Relaxed point defects in AlIn8Ga3As12 (I-4)

Each is one defect in a periodic cell, named by the atoms that it adds and removes. Nearby atoms may have rearranged, and its site needn't be the most stable one. Unless it was free, the lattice is the bulk crystal's, which may come from another functional.

As in place of one Ga atom (Al9As109Ga26In72, charge +2), relaxed in r2SCAN:
216
Lattice="17.8928 0 0 0 17.8928 0 8.9464 8.9464 17.8428" pbc="T T T"
In 2.986 2.978 0.005
In 14.909 2.987 0.006
Al 11.922 5.971 0.004
Al 17.888 5.967 0.009
Al 0 11.931 -0.001
In 2.987 14.905 -0.001
Al 0.004 17.892 0.009
Al 5.969 17.89 0.003
As 1.349 1.496 1.448
As 7.315 1.492 1.447
As 13.274 1.5 1.446
As 4.621 4.463 1.445
As 10.581 4.471 1.446
As 16.549 4.466 1.449
As 1.343 7.464 1.445
As 7.31 7.457 1.436
As 13.273 7.466 1.445
As 4.618 10.431 1.436
As 10.588 10.428 1.431
As 16.543 10.434 1.443
As 1.352 13.424 1.446
As 7.307 13.43 1.433
As 13.278 13.426 1.437
As 4.623 16.391 1.445
As 10.585 16.399 1.435
As 16.551 16.394 1.445
Ga 5.966 2.977 2.892
Ga 11.927 2.986 2.893
Ga 17.896 2.981 2.897
In 2.976 5.958 2.891
In 8.941 5.966 2.898
In 14.909 5.966 2.895
Ga 5.95 8.932 2.872
Ga 11.927 8.955 2.888
Ga 17.89 8.952 2.89
In 2.986 11.924 2.897
In 8.947 11.929 2.859
In 14.909 11.934 2.895
Ga 5.97 14.908 2.891
Ga 11.946 14.927 2.872
Ga 17.899 14.911 2.892
In 2.985 17.89 2.896
In 8.953 17.889 2.897
In 14.917 17.899 2.892
As 7.397 4.375 4.338
As 13.361 4.378 4.34
As 19.324 4.378 4.342
As 4.531 7.546 4.333
As 10.508 7.559 4.348
As 16.464 7.55 4.335
As 7.396 10.34 4.305
As 19.322 10.346 4.338
As 10.5 13.516 4.304
As 16.468 13.511 4.335
As 13.363 16.31 4.336
As 19.326 16.308 4.34
As 4.536 19.477 4.339
As 10.497 19.48 4.338
As 16.465 19.479 4.34
As 13.352 10.339 4.352
As 4.545 13.519 4.351
As 7.391 16.298 4.354
In 5.934 11.865 5.846
In 11.96 11.992 5.847
In 2.981 2.981 5.933
In 8.948 2.983 5.931
In 14.915 2.984 5.933
In 5.948 5.947 5.865
In 11.931 5.957 5.881
In 17.889 5.962 5.878
In 8.888 8.916 5.902
In 14.922 8.945 5.933
In 20.857 8.93 5.918
In 17.894 11.93 5.876
In 2.976 14.911 5.934
In 9.009 14.939 5.905
In 14.931 14.926 5.917
In 5.965 17.9 5.882
In 11.946 17.911 5.866
In 17.895 17.897 5.879
As 4.404 4.561 7.476
As 10.373 4.56 7.473
As 16.331 4.566 7.475
As 7.519 7.345 7.472
As 13.485 7.372 7.468
As 19.448 7.365 7.475
As 4.383 10.523 7.471
As 10.378 10.518 7.461
As 16.34 10.524 7.472
As 7.517 13.339 7.464
As 13.511 13.335 7.471
As 19.449 13.333 7.473
As 4.41 16.486 7.47
As 10.374 16.515 7.474
As 16.339 16.491 7.476
As 7.521 19.3 7.473
As 13.491 19.297 7.476
As 19.455 19.294 7.473
Ga 8.946 5.947 8.922
Ga 14.912 5.968 8.929
Ga 20.875 5.968 8.917
In 5.935 8.92 8.859
In 17.895 8.944 8.919
As 8.947 11.929 8.919
Ga 14.931 11.927 8.92
Ga 20.854 11.929 8.922
In 11.959 14.94 8.859
In 17.893 14.914 8.92
Ga 8.946 17.917 8.923
Ga 14.912 17.89 8.918
Ga 20.873 17.894 8.927
In 5.961 20.877 8.918
In 11.935 20.877 8.917
In 17.894 20.878 8.919
In 11.961 8.917 8.975
In 5.936 14.942 8.977
As 10.356 7.369 10.366
As 16.321 7.389 10.365
As 22.286 7.397 10.369
As 7.536 10.503 10.378
As 13.531 10.499 10.368
As 19.469 10.502 10.368
As 10.354 13.358 10.377
As 16.317 13.354 10.366
As 22.253 13.361 10.367
As 7.539 16.492 10.369
As 13.501 16.462 10.371
As 19.466 16.471 10.365
As 10.354 19.324 10.366
As 16.312 19.316 10.362
As 22.277 19.322 10.363
As 7.542 22.43 10.367
As 13.51 22.43 10.364
As 19.476 22.436 10.365
In 11.959 11.869 11.936
In 17.894 11.931 11.91
In 23.825 11.994 11.937
In 11.929 17.901 11.906
In 17.89 17.899 11.907
In 23.841 17.912 11.921
In 11.945 23.841 11.921
In 17.897 23.854 11.909
In 23.858 23.852 11.905
In 9.011 8.919 11.991
In 14.931 8.931 11.976
In 20.869 8.947 11.961
In 8.88 14.941 11.994
In 14.919 14.911 11.959
In 20.855 14.93 11.977
In 8.947 20.876 11.963
In 14.914 20.873 11.961
In 20.874 20.879 11.961
As 7.357 7.53 13.487
As 13.329 7.514 13.504
As 19.29 7.518 13.501
As 10.537 10.376 13.534
As 16.502 10.379 13.502
As 22.474 10.37 13.489
As 7.356 13.483 13.537
As 13.315 13.489 13.489
As 19.284 13.482 13.504
As 10.538 16.328 13.487
As 16.497 16.341 13.499
As 22.458 16.345 13.504
As 7.364 19.449 13.502
As 13.324 19.446 13.501
As 19.288 19.449 13.498
As 10.532 22.302 13.502
As 16.499 22.303 13.497
As 22.465 22.306 13.5
In 14.908 11.924 14.94
In 20.878 11.936 14.94
In 8.942 17.89 14.94
In 14.909 17.892 14.941
In 20.868 17.9 14.946
Ga 17.891 20.875 14.946
Ga 23.86 20.879 14.95
In 8.952 23.862 14.94
In 14.918 23.852 14.946
In 20.879 23.859 14.941
Ga 11.943 8.93 14.969
Ga 17.896 8.947 14.951
Ga 23.865 8.951 14.955
In 8.948 11.929 14.978
Ga 11.924 14.907 14.955
Ga 17.886 14.912 14.952
Ga 23.84 14.928 14.971
Ga 11.928 20.873 14.951
As 13.419 10.291 16.402
As 19.386 10.295 16.392
As 25.343 10.29 16.408
As 10.445 13.57 16.41
As 16.399 13.563 16.395
As 22.366 13.567 16.406
As 13.413 16.253 16.394
As 19.377 16.255 16.394
As 25.345 16.259 16.402
As 10.44 19.526 16.394
As 16.405 19.529 16.393
As 22.372 19.534 16.394
As 13.416 22.218 16.393
As 19.381 22.221 16.39
As 25.348 22.227 16.393
As 10.442 25.492 16.404
As 16.408 25.496 16.396
As 22.375 25.498 16.395
Al 20.88 8.954 17.84
In 17.893 11.93 17.839
Al 14.905 14.905 17.841
In 11.923 17.89 17.837
In 17.889 17.891 17.832
In 23.853 17.9 17.84
Al 14.909 20.873 17.836
Al 20.876 20.88 17.834
In 17.898 23.859 17.832
In 23.864 23.861 17.838

As in place of one Al atom (Al8As109Ga27In72, charge +2), relaxed in r2SCAN:
216
Lattice="17.8928 0 0 0 17.8928 0 8.9464 8.9464 17.8428" pbc="T T T"
As -0.001 0.001 -0.001
Al 5.983 0.002 0
Al 11.907 0 0.001
In 8.947 2.985 0
Al 5.962 5.965 -0.001
Al 11.928 5.965 0.007
Al 17.89 5.983 0.005
In 2.985 8.945 -0.002
In 8.946 8.946 0
In 14.907 8.947 -0.002
Al 0.001 11.911 0.004
Al 5.964 11.929 0.007
Al 11.928 11.929 0
In 3.011 14.882 0.049
In 8.946 14.906 0.001
In 14.88 3.009 0.051
As 7.311 1.499 1.446
As 13.243 1.506 1.446
As 10.578 4.471 1.444
As 16.537 4.487 1.446
As 1.346 7.465 1.448
As 7.306 7.459 1.445
As 13.271 7.468 1.444
As 4.621 10.426 1.443
As 10.585 10.434 1.444
As 16.548 10.427 1.446
As 1.355 13.406 1.446
As 7.313 13.423 1.446
As 4.645 16.389 1.443
As 10.582 16.393 1.446
As 1.361 1.497 1.467
As 4.611 4.464 1.451
As 13.281 13.428 1.453
As 16.529 16.399 1.467
Ga 5.968 2.982 2.892
Ga 11.907 3.001 2.912
Ga 17.816 3.001 2.92
In 2.978 5.972 2.899
In 8.943 5.969 2.901
In 14.892 5.985 2.914
Ga 5.966 8.946 2.897
Ga 17.895 8.949 2.899
Ga 11.926 8.953 2.897
In 2.999 11.91 2.914
In 8.947 11.924 2.901
In 14.915 11.92 2.9
Ga 5.982 14.898 2.909
Ga 11.923 14.91 2.894
Ga 17.968 14.895 2.918
In 3.025 17.83 2.934
In 8.946 17.892 2.901
In 14.865 17.96 2.935
As 7.393 4.376 4.34
As 13.355 4.383 4.347
As 19.326 4.355 4.321
As 4.531 7.55 4.34
As 10.498 7.552 4.339
As 16.466 7.551 4.34
As 7.395 10.341 4.342
As 13.363 10.343 4.343
As 19.322 10.343 4.344
As 4.539 13.51 4.344
As 10.499 13.514 4.341
As 16.46 13.538 4.32
As 7.399 16.308 4.344
As 13.368 16.3 4.335
As 4.526 19.485 4.335
As 10.494 19.477 4.344
As 19.335 16.308 4.374
As 16.452 19.478 4.375
In 8.942 2.982 5.939
In 20.871 2.98 5.945
In 5.961 5.962 5.879
In 11.922 5.972 5.887
In 17.885 5.956 5.875
In 2.98 8.942 5.94
In 8.947 8.945 5.934
In 14.915 8.949 5.939
In 5.969 11.922 5.888
In 11.931 11.931 5.881
In 17.899 11.939 5.874
In 8.949 14.91 5.94
In 14.916 14.913 5.944
In 5.964 17.887 5.884
In 11.929 17.899 5.883
In 17.893 17.892 5.912
In 14.888 3 5.962
In 3.004 14.892 5.961
As 4.404 4.562 7.476
As 10.368 4.563 7.476
As 16.335 4.566 7.483
As 7.519 7.366 7.47
As 13.489 7.37 7.475
As 19.445 7.358 7.469
As 4.404 10.523 7.475
As 10.373 10.526 7.471
As 16.341 10.534 7.47
As 7.524 13.33 7.477
As 13.49 13.332 7.475
As 19.451 13.326 7.482
As 4.41 16.492 7.485
As 10.373 16.492 7.474
As 16.333 16.487 7.487
As 7.52 19.293 7.474
As 13.482 19.292 7.485
As 19.454 19.298 7.486
Ga 8.939 5.965 8.916
Ga 14.908 5.973 8.928
Ga 20.867 5.963 8.921
In 5.962 8.943 8.913
In 17.892 8.947 8.92
In 11.931 8.95 8.912
Ga 8.951 11.927 8.916
Ga 14.917 11.93 8.919
Ga 20.876 11.92 8.927
In 5.97 14.907 8.925
In 11.932 14.916 8.917
In 17.898 14.908 8.927
Ga 8.946 17.894 8.926
Ga 14.911 17.896 8.933
Ga 20.874 17.888 8.932
In 5.96 20.869 8.917
In 11.923 20.88 8.923
In 17.889 20.878 8.927
As 10.353 7.386 10.356
As 16.309 7.395 10.372
As 22.276 7.391 10.361
As 7.54 10.505 10.358
As 13.512 10.501 10.361
As 19.479 10.495 10.374
As 10.349 13.357 10.359
As 16.318 13.351 10.367
As 22.279 13.35 10.368
As 7.546 16.463 10.372
As 13.507 16.467 10.369
As 19.472 16.463 10.372
As 10.35 19.322 10.37
As 16.315 19.32 10.371
As 22.279 19.316 10.368
As 7.545 22.426 10.36
As 13.508 22.432 10.367
As 19.469 22.432 10.368
In 11.926 5.967 11.898
In 8.947 8.945 11.931
In 5.966 11.924 11.9
In 11.947 11.949 11.883
In 17.896 11.926 11.904
In 11.929 17.895 11.905
In 17.894 17.893 11.909
In 23.857 17.89 11.906
In 23.839 23.835 11.883
In 17.891 23.859 11.904
In 20.884 8.94 11.969
In 14.903 8.953 11.968
In 8.952 14.908 11.962
In 14.918 14.915 11.958
In 20.877 14.907 11.964
In 8.94 20.875 11.962
In 14.909 20.877 11.963
In 20.868 20.869 11.957
As 7.36 7.507 13.47
As 13.304 7.51 13.52
As 19.287 7.519 13.501
As 10.535 10.383 13.469
As 16.499 10.373 13.5
As 22.484 10.379 13.524
As 7.353 13.472 13.511
As 13.327 13.485 13.499
As 19.286 13.48 13.503
As 10.531 16.343 13.5
As 16.499 16.341 13.502
As 22.464 16.338 13.502
As 7.36 19.443 13.502
As 13.323 19.446 13.502
As 19.287 19.444 13.504
As 10.542 22.31 13.508
As 16.5 22.305 13.5
As 22.457 22.301 13.498
Ga 17.889 8.944 14.948
Ga 23.835 8.869 14.927
Ga 11.948 9.015 14.926
In 14.93 11.946 14.927
In 20.865 11.926 14.942
In 9.013 11.97 14.907
Ga 11.942 14.93 14.938
In 8.946 17.894 14.941
In 14.914 17.895 14.941
In 20.872 17.89 14.942
Ga 23.84 20.859 14.939
In 8.881 23.813 14.906
In 20.853 23.839 14.927
In 14.92 23.858 14.94
Ga 17.892 14.914 14.952
Ga 23.858 14.916 14.954
Ga 11.929 20.869 14.953
Ga 17.889 20.871 14.951
As 13.437 10.297 16.395
As 19.374 10.291 16.395
As 25.342 10.31 16.376
As 10.448 13.592 16.402
As 16.408 13.568 16.403
As 22.372 13.56 16.392
As 13.419 16.259 16.398
As 19.382 16.252 16.398
As 25.343 16.257 16.398
As 10.444 19.529 16.399
As 16.403 19.532 16.4
As 22.366 19.527 16.401
As 13.415 22.225 16.39
As 19.375 22.216 16.401
As 25.337 22.194 16.401
As 10.442 25.474 16.376
As 16.408 25.491 16.398
As 22.346 25.485 16.399
In 11.958 11.955 17.788
In 23.828 23.83 17.792

As in place of one In atom (Al9As109Ga27In71, charge +2), relaxed in r2SCAN:
216
Lattice="17.8928 0 0 0 17.8928 0 8.9464 8.9464 17.8428" pbc="T T T"
Al 5.964 0.004 0.004
Al 11.927 0.002 0.002
Al 17.893 0.002 0.004
In 14.894 3 0.001
Al 0.001 5.965 0.002
In 2.959 8.949 0
In 14.937 8.946 0.001
Al 0 11.932 0.001
In 3.002 14.896 0.002
Al 11.921 5.979 0.063
Al 5.972 11.918 0.063
As 1.358 1.507 1.439
As 7.309 1.5 1.447
As 13.274 1.496 1.442
As 10.589 4.445 1.444
As 4.658 4.514 1.443
As 16.551 4.465 1.439
As 7.4 7.538 1.406
As 4.596 10.436 1.45
As 10.491 10.361 1.4
As 16.554 10.435 1.449
As 1.346 13.428 1.439
As 7.307 13.449 1.444
As 13.236 13.382 1.443
As 4.623 16.397 1.443
As 10.586 16.396 1.445
As 16.539 16.385 1.439
As 1.341 7.462 1.45
As 13.297 7.462 1.45
Ga 5.968 2.992 2.888
Ga 11.945 2.967 2.909
Ga 17.899 2.98 2.891
In 9.012 5.95 2.917
In 14.931 5.948 2.913
In 2.98 5.97 2.895
Ga 11.92 8.875 2.903
Ga 5.971 9.027 2.906
Ga 17.896 8.951 2.901
In 2.963 11.947 2.916
In 8.881 11.944 2.918
In 14.912 11.926 2.895
Ga 5.953 14.926 2.909
Ga 11.923 14.904 2.887
Ga 17.892 14.914 2.891
In 2.982 17.897 2.895
In 8.947 17.894 2.899
In 14.913 17.889 2.895
As 7.395 4.405 4.322
As 13.366 4.375 4.345
As 19.325 4.386 4.338
As 4.574 7.548 4.306
As 16.463 7.555 4.34
As 13.321 10.347 4.307
As 19.326 10.342 4.345
As 4.531 13.519 4.345
As 10.499 13.489 4.321
As 16.463 13.509 4.335
As 7.397 16.31 4.341
As 13.353 16.3 4.332
As 19.323 16.311 4.335
As 4.542 19.485 4.333
As 10.499 19.476 4.34
As 16.466 19.476 4.333
As 10.501 7.539 4.381
As 7.396 10.355 4.384
In 2.988 2.987 5.929
In 8.955 2.994 5.926
In 14.922 2.976 5.936
In 11.949 5.943 5.911
In 5.97 5.971 5.891
In 17.898 5.972 5.885
In 14.89 8.942 5.917
In 3.005 8.953 5.92
In 11.925 11.925 5.892
In 17.887 11.925 5.886
In 5.946 11.953 5.912
In 8.94 14.9 5.927
In 14.908 14.907 5.927
In 20.867 14.919 5.937
In 5.968 17.9 5.881
In 11.927 17.887 5.881
In 17.893 17.894 5.877
In 8.948 8.945 5.971
As 4.407 4.566 7.475
As 10.37 4.558 7.487
As 16.338 4.565 7.473
As 7.521 7.365 7.491
As 13.494 7.369 7.485
As 19.466 7.379 7.465
As 4.402 10.526 7.486
As 10.374 10.529 7.49
As 16.32 10.516 7.466
As 7.525 13.337 7.487
As 13.488 13.33 7.475
As 19.449 13.33 7.472
As 4.407 16.494 7.47
As 10.365 16.482 7.467
As 16.333 16.486 7.466
As 7.531 19.306 7.466
As 13.489 19.293 7.469
As 19.455 19.3 7.465
Ga 8.952 5.965 8.935
Ga 14.922 5.964 8.93
Ga 20.876 5.974 8.921
In 11.933 8.943 8.93
In 17.893 8.948 8.921
In 5.962 8.952 8.931
Ga 8.942 11.929 8.935
Ga 14.909 11.92 8.921
Ga 20.863 11.931 8.929
In 5.961 14.92 8.923
In 11.921 14.908 8.915
In 17.889 14.909 8.909
Ga 8.947 17.895 8.922
Ga 14.911 17.888 8.911
Ga 20.876 17.899 8.911
In 5.974 20.881 8.914
In 11.936 20.868 8.922
In 17.899 20.879 8.909
As 10.356 7.388 10.376
As 16.329 7.376 10.381
As 22.277 7.393 10.371
As 7.54 10.506 10.377
As 13.51 10.5 10.372
As 19.46 10.517 10.381
As 10.35 13.354 10.371
As 16.317 13.35 10.359
As 22.278 13.355 10.367
As 7.536 16.474 10.373
As 13.502 16.47 10.355
As 19.476 16.465 10.352
As 10.362 19.313 10.372
As 16.313 19.322 10.352
As 22.286 19.317 10.354
As 7.546 22.432 10.371
As 13.511 22.432 10.369
As 19.471 22.435 10.361
In 5.972 5.974 11.907
In 11.923 11.921 11.908
In 23.853 11.932 11.915
In 17.887 11.953 11.928
In 14.888 14.894 11.932
In 11.939 17.887 11.915
In 17.895 17.895 11.872
In 23.849 17.9 11.914
In 20.899 20.892 11.934
In 17.901 23.836 11.928
In 11.935 23.855 11.915
In 8.948 8.947 11.966
In 14.918 8.943 11.96
In 20.87 8.952 11.961
In 8.942 14.913 11.96
In 20.871 14.916 11.952
In 8.954 20.874 11.959
In 14.916 20.871 11.952
As 7.362 7.521 13.508
As 13.332 7.518 13.507
As 19.285 7.518 13.505
As 10.534 10.373 13.508
As 16.502 10.378 13.503
As 22.458 10.377 13.509
As 7.356 13.487 13.508
As 13.323 13.479 13.499
As 19.292 13.524 13.538
As 10.533 16.34 13.501
As 16.486 16.344 13.46
As 22.442 16.339 13.519
As 7.365 19.445 13.5
As 13.347 19.447 13.52
As 19.301 19.444 13.464
As 10.539 22.3 13.507
As 16.496 22.264 13.537
As 22.468 22.307 13.499
In 8.945 11.927 14.945
In 14.897 11.914 14.929
In 20.872 11.93 14.946
Ga 11.916 14.898 14.938
Ga 17.816 14.925 14.941
In 14.894 17.831 14.923
In 8.949 17.894 14.939
In 20.895 17.956 14.924
Ga 17.968 20.865 14.943
Ga 23.876 20.888 14.937
In 8.95 23.861 14.945
In 14.916 23.859 14.945
In 20.892 23.875 14.927
Ga 11.928 8.944 14.957
Ga 17.891 8.946 14.95
Ga 23.86 8.949 14.958
Ga 23.855 14.916 14.957
Ga 11.934 20.872 14.956
As 13.417 10.292 16.404
As 19.382 10.29 16.394
As 25.337 10.302 16.404
As 16.404 13.55 16.396
As 10.442 13.567 16.402
As 22.329 13.606 16.399
As 13.393 16.255 16.4
As 19.311 16.345 16.442
As 25.348 16.254 16.396
As 16.475 19.444 16.444
As 10.441 19.535 16.396
As 22.396 19.533 16.401
As 13.459 22.183 16.396
As 19.383 22.24 16.392
As 25.346 22.221 16.4
As 10.451 25.485 16.405
As 16.403 25.498 16.398
As 22.37 25.496 16.406
In 11.947 11.948 17.84
In 17.893 11.911 17.84
Al 14.925 14.928 17.787
As 17.892 17.894 17.839
Al 20.861 20.864 17.783
In 23.84 23.839 17.84
In 17.894 23.877 17.84

Ga in place of one As atom (Al9As107Ga28In72, charge -2), relaxed in r2SCAN:
216
Lattice="17.8928 0 0 0 17.8928 0 8.9464 8.9464 17.8428" pbc="T T T"
Al 11.92 -0.001 -0.001
In 2.978 2.981 0.016
In 14.91 2.985 0.008
Al 5.96 5.968 0.003
Al 17.89 5.97 0.005
In 2.983 14.917 0.007
In 14.91 14.915 0.002
Al 5.961 17.893 0.007
Al 17.893 17.898 0.016
As 7.324 1.499 1.429
As 13.257 1.499 1.434
As 4.624 4.472 1.444
As 10.584 4.475 1.443
As 16.55 4.47 1.445
As 1.344 7.479 1.434
As 7.31 7.468 1.441
As 13.273 7.464 1.441
As 4.624 10.438 1.443
As 10.581 10.435 1.438
As 16.54 10.434 1.439
As 1.344 13.41 1.426
As 7.306 13.43 1.441
As 13.268 13.425 1.441
As 10.579 16.394 1.444
As 16.546 16.392 1.446
As 1.342 1.5 1.46
As 4.613 16.406 1.454
Ga 5.972 2.972 2.885
Ga 11.926 2.987 2.897
Ga 17.889 2.992 2.92
In 2.969 5.97 2.893
In 8.943 5.967 2.898
In 14.911 5.965 2.9
Ga 5.964 8.953 2.895
Ga 11.927 8.952 2.889
Ga 17.889 8.953 2.893
In 2.981 11.934 2.899
In 8.943 11.934 2.894
In 14.909 11.933 2.898
Ga 5.961 14.916 2.898
Ga 11.926 14.913 2.895
Ga 17.906 14.9 2.884
In 2.978 17.899 2.94
In 8.941 17.893 2.901
In 14.904 17.905 2.892
As 7.394 4.385 4.337
As 13.363 4.375 4.344
As 19.35 4.387 4.332
As 4.536 7.555 4.333
As 10.5 7.553 4.334
As 16.466 7.551 4.34
As 13.356 10.345 4.337
As 19.321 10.348 4.342
As 7.395 10.351 4.34
As 4.525 13.523 4.344
As 10.493 13.517 4.339
As 16.458 13.516 4.336
As 7.383 16.319 4.347
As 13.356 16.306 4.337
As 19.285 16.303 4.328
As 4.534 19.523 4.332
As 10.494 19.482 4.343
As 16.454 19.457 4.325
In 8.931 2.98 5.94
In 14.946 2.986 5.933
In 17.891 5.937 5.877
In 5.968 5.977 5.891
In 11.928 5.962 5.879
In 2.977 8.941 5.935
In 14.911 8.947 5.931
In 8.952 8.953 5.93
In 5.957 11.937 5.881
In 11.923 11.928 5.88
In 17.895 11.943 5.885
In 8.94 14.92 5.933
In 14.902 14.907 5.947
In 2.973 14.951 5.932
In 5.918 17.904 5.881
In 11.937 17.901 5.884
In 17.958 17.962 5.937
In 20.808 20.814 6.004
As 4.407 4.589 7.452
As 10.366 4.562 7.476
As 16.326 4.577 7.498
As 7.537 7.384 7.475
As 13.472 7.382 7.471
As 19.45 7.361 7.473
As 4.402 10.528 7.475
As 10.37 10.527 7.476
As 16.334 10.528 7.474
As 7.538 13.318 7.473
As 13.474 13.318 7.477
As 19.45 13.348 7.476
As 4.417 16.477 7.504
As 10.368 16.497 7.475
As 16.315 16.488 7.451
As 7.501 19.299 7.475
As 13.499 19.299 7.473
Ga 19.484 19.254 7.489
In 17.958 20.813 8.818
Ga 8.943 5.968 8.925
Ga 14.901 5.977 8.91
Ga 20.88 5.958 8.93
In 17.893 8.941 8.914
In 5.965 8.951 8.92
In 11.923 8.952 8.918
Ga 8.952 11.924 8.923
Ga 14.909 11.928 8.926
Ga 20.867 11.937 8.92
In 5.973 14.901 8.902
In 11.927 14.913 8.918
In 17.886 14.947 8.915
Ga 8.932 17.901 8.919
Ga 14.923 17.886 8.928
Ga 20.833 17.923 8.906
In 5.921 20.884 8.914
In 11.939 20.876 8.912
As 10.351 7.391 10.37
As 16.311 7.392 10.367
As 22.281 7.402 10.37
As 7.546 10.505 10.371
As 13.503 10.503 10.371
As 19.467 10.504 10.367
As 10.351 13.353 10.368
As 16.316 13.358 10.361
As 22.282 13.352 10.369
As 19.495 16.438 10.393
As 7.542 16.464 10.369
As 13.498 16.467 10.369
As 10.35 19.323 10.361
As 16.307 19.341 10.356
As 22.301 19.293 10.387
As 7.534 22.431 10.359
As 13.509 22.436 10.367
As 19.448 22.444 10.358
In 17.908 5.968 11.904
In 11.929 11.932 11.911
In 17.888 11.933 11.906
In 23.856 11.93 11.908
In 5.979 17.905 11.922
In 11.926 17.897 11.908
In 17.889 17.896 11.866
In 20.871 20.881 11.919
In 11.931 23.856 11.907
In 23.853 23.856 11.905
In 8.945 8.945 11.964
In 14.909 8.945 11.961
In 20.873 8.95 11.965
In 8.945 14.912 11.959
In 14.912 14.915 11.957
In 20.862 14.89 11.98
In 8.941 20.881 11.953
In 14.91 20.858 11.956
As 7.358 7.516 13.505
As 13.32 7.52 13.506
As 19.281 7.53 13.512
As 10.532 10.377 13.505
As 16.49 10.38 13.502
As 22.467 10.376 13.506
As 7.363 13.48 13.506
As 13.326 13.484 13.505
As 19.284 13.46 13.526
As 10.533 16.336 13.502
As 16.502 16.349 13.493
As 22.467 16.333 13.501
As 7.378 19.449 13.518
As 19.286 19.448 13.48
As 13.312 19.452 13.51
As 10.529 22.309 13.501
As 16.494 22.308 13.491
As 22.454 22.301 13.494
In 14.908 11.933 14.948
Ga 17.886 14.916 14.947
In 8.955 17.891 14.947
In 14.911 17.895 14.933
In 20.87 17.898 14.92
Ga 17.894 20.874 14.931
Ga 23.855 20.881 14.943
In 8.945 23.859 14.947
In 14.912 23.855 14.937
In 20.874 23.858 14.934
Ga 11.926 8.948 14.956
Ga 23.859 8.945 14.956
Ga 17.885 8.954 14.954
In 8.947 11.931 14.951
In 20.879 11.92 14.954
Ga 11.929 14.913 14.954
Ga 23.857 14.913 14.953
Ga 11.922 20.88 14.953
As 13.413 10.295 16.404
As 19.376 10.288 16.4
As 25.344 10.291 16.405
As 10.443 13.569 16.407
As 16.404 13.573 16.402
As 22.372 13.567 16.402
As 13.418 16.26 16.397
As 19.381 16.26 16.39
As 25.345 16.256 16.398
As 10.443 19.532 16.4
As 16.405 19.536 16.39
As 22.366 19.531 16.39
As 13.412 22.226 16.397
As 19.376 22.221 16.39
As 25.338 22.221 16.398
As 10.438 25.498 16.405
As 16.399 25.496 16.399
As 22.366 25.494 16.4
In 17.899 11.935 17.837
Al 20.873 14.916 17.841
In 11.933 17.901 17.84
In 17.891 17.896 17.833
In 23.852 17.895 17.836
Al 14.909 20.88 17.838
Al 20.872 20.878 17.836
Al 26.834 20.869 17.835
In 17.891 23.858 17.837
